Relaxed crystal structures

K2PtTe (P63/mmc), relaxed in r2SCAN:
{"group": "P6_3/mmc", "cell": {"a": 5.619, "c": 10.233}, "sites": [["Pt", "2a", 0, 0, 0], ["Te", "2b", 0, 0, 0.25], ["K", "4f", "1/3", "2/3", 0.0773]]}

K2PtTe (Cmcm), relaxed in r2SCAN:
{"group": "Cmcm", "cell": {"a": 10.258, "b": 7.617, "c": 6.318}, "sites": [["Pt", "4a", 0, 0, 0], ["Te", "4c", 0, 0.2715, 0.25], ["K", "8g", 0.1719, 0.6786, 0.25]]}

TlScSe2 (P63/mmc), relaxed in r2SCAN:
{"group": "P6_3/mmc", "cell": {"a": 3.932, "c": 15.779}, "sites": [["Sc", "2a", 0, 0, 0], ["Tl", "2b", 0, 0, 0.25], ["Se", "4f", "1/3", "2/3", 0.0959]]}

RbYSe2 (P63/mmc), relaxed in r2SCAN:
{"group": "P6_3/mmc", "cell": {"a": 4.192, "c": 16.317}, "sites": [["Y", "2a", 0, 0, 0], ["Rb", "2b", 0, 0, 0.25], ["Se", "4f", "1/3", "2/3", 0.0973]]}

RbLuSe2 (P63/mmc), relaxed in r2SCAN:
{"group": "P6_3/mmc", "cell": {"a": 4.114, "c": 16.228}, "sites": [["Lu", "2a", 0, 0, 0], ["Rb", "2b", 0, 0, 0.25], ["Se", "4f", "1/3", "2/3", 0.0956]]}

RbLuTe2 (P63/mmc), relaxed in r2SCAN:
{"group": "P6_3/mmc", "cell": {"a": 4.416, "c": 17.328}, "sites": [["Lu", "2a", 0, 0, 0], ["Rb", "2b", 0, 0, 0.25], ["Te", "4f", "1/3", "2/3", 0.0974]]}

TlLuSe2 (P63/mmc), relaxed in r2SCAN:
{"group": "P6_3/mmc", "cell": {"a": 4.058, "c": 15.871}, "sites": [["Lu", "2a", 0, 0, 0], ["Tl", "2b", 0, 0, 0.25], ["Se", "4f", "1/3", "2/3", 0.0988]]}

NaLuTe2 (P63/mmc), relaxed in r2SCAN:
{"group": "P6_3/mmc", "cell": {"a": 4.309, "c": 15.615}, "sites": [["Lu", "2a", 0, 0, 0], ["Na", "2b", 0, 0, 0.25], ["Te", "4f", "1/3", "2/3", 0.1113]]}

NaLuSe2 (P63/mmc), relaxed in r2SCAN:
{"group": "P6_3/mmc", "cell": {"a": 4.006, "c": 14.512}, "sites": [["Lu", "2a", 0, 0, 0], ["Na", "2b", 0, 0, 0.25], ["Se", "4f", "1/3", "2/3", 0.1103]]}
